Relaxed point defects in FeCoSi (P-3m1)

Each is one defect in a periodic cell, named by the atoms that it adds and removes. Nearby atoms may have rearranged, and its site needn't be the most stable one. Unless it was free, the lattice is the bulk crystal's, which may come from another functional.

One Fe vacancy (Co28Fe27Si28, net moment 82 μB), relaxed in r2SCAN:
83
Lattice="-7.8256 -6.7772 0 -1.9564 10.1658 0 3.9128 0 -9.6635" pbc="T T T"
Fe -5.87 3.389 -9.553
Co -3.915 -4.52 -8.837
Co -1.956 -1.13 -8.838
Co 1.958 -1.13 -8.837
Co -3.912 2.261 -8.842
Co 0.006 2.256 -8.84
Co -1.961 5.643 -8.841
Co 1.956 5.655 -8.837
Si -3.914 -2.251 -8.083
Si -0.006 -2.265 -8.082
Si -1.948 1.127 -8.084
Si 1.981 1.113 -8.081
Si -5.867 1.162 -8.083
Si -3.939 4.503 -8.085
Si 0 4.518 -8.082
Fe -1.976 3.39 -7.252
Fe -1.968 -3.406 -7.249
Fe -3.921 0.019 -7.248
Fe 0.02 -0.002 -7.244
Fe 1.965 3.37 -7.247
Fe 0.011 6.794 -7.246
Si -3.915 -4.55 -6.412
Si -5.868 -1.137 -6.413
Si -1.956 -1.129 -6.414
Si -3.938 2.275 -6.414
Si -0.008 2.262 -6.412
Si -1.95 5.653 -6.413
Si 0.026 9.051 -6.41
Co -3.912 -2.266 -5.659
Co -5.867 1.131 -5.658
Co -1.962 1.132 -5.655
Co 1.955 1.127 -5.653
Co -3.915 4.519 -5.658
Co 0 4.519 -5.658
Co -1.952 7.911 -5.654
Fe -5.869 3.388 -4.943
Fe -5.871 -3.39 -4.831
Fe -1.954 -3.386 -4.831
Fe -3.911 -0.004 -4.831
Fe -0.004 0.002 -4.819
Fe -1.956 3.391 -4.833
Fe 0.001 6.777 -4.83
Co -3.914 -4.526 -4.012
Co -5.868 -1.13 -4.013
Co -1.957 -1.13 -4.008
Co -7.82 2.262 -4.01
Co -3.916 2.261 -4.013
Co -0.001 2.259 -4.009
Co -1.957 5.651 -4.011
Si -5.87 -5.652 -3.253
Si -3.913 -2.266 -3.257
Si -5.868 1.132 -3.262
Si -3.916 4.516 -3.261
Si 0 4.519 -3.254
Si -1.958 1.131 -3.249
Si -1.953 7.914 -3.249
Fe -5.869 -3.389 -2.416
Fe -7.826 0 -2.416
Fe -3.914 -0.001 -2.415
Fe 0 0.002 -2.385
Fe -5.869 3.387 -2.447
Fe -1.955 3.39 -2.417
Fe -3.913 6.777 -2.416
Si -5.869 -1.131 -1.578
Si -1.954 -1.128 -1.571
Si -7.825 2.263 -1.579
Si -3.911 2.258 -1.582
Si -0.001 2.256 -1.57
Si -5.873 5.64 -1.582
Si -1.956 5.655 -1.574
Co -7.827 -2.258 -0.819
Co -3.912 -2.263 -0.82
Co -5.868 1.13 -0.823
Co -1.953 1.128 -0.819
Co -7.831 4.515 -0.822
Co -3.912 4.519 -0.824
Co -1.955 7.915 -0.819
Fe -5.87 -3.389 -0.002
Fe -7.824 0.001 -0.001
Fe -3.913 -0.002 0.001
Fe -5.865 3.387 -0.013
Fe -1.958 3.393 -0.001
Fe -3.915 6.775 0
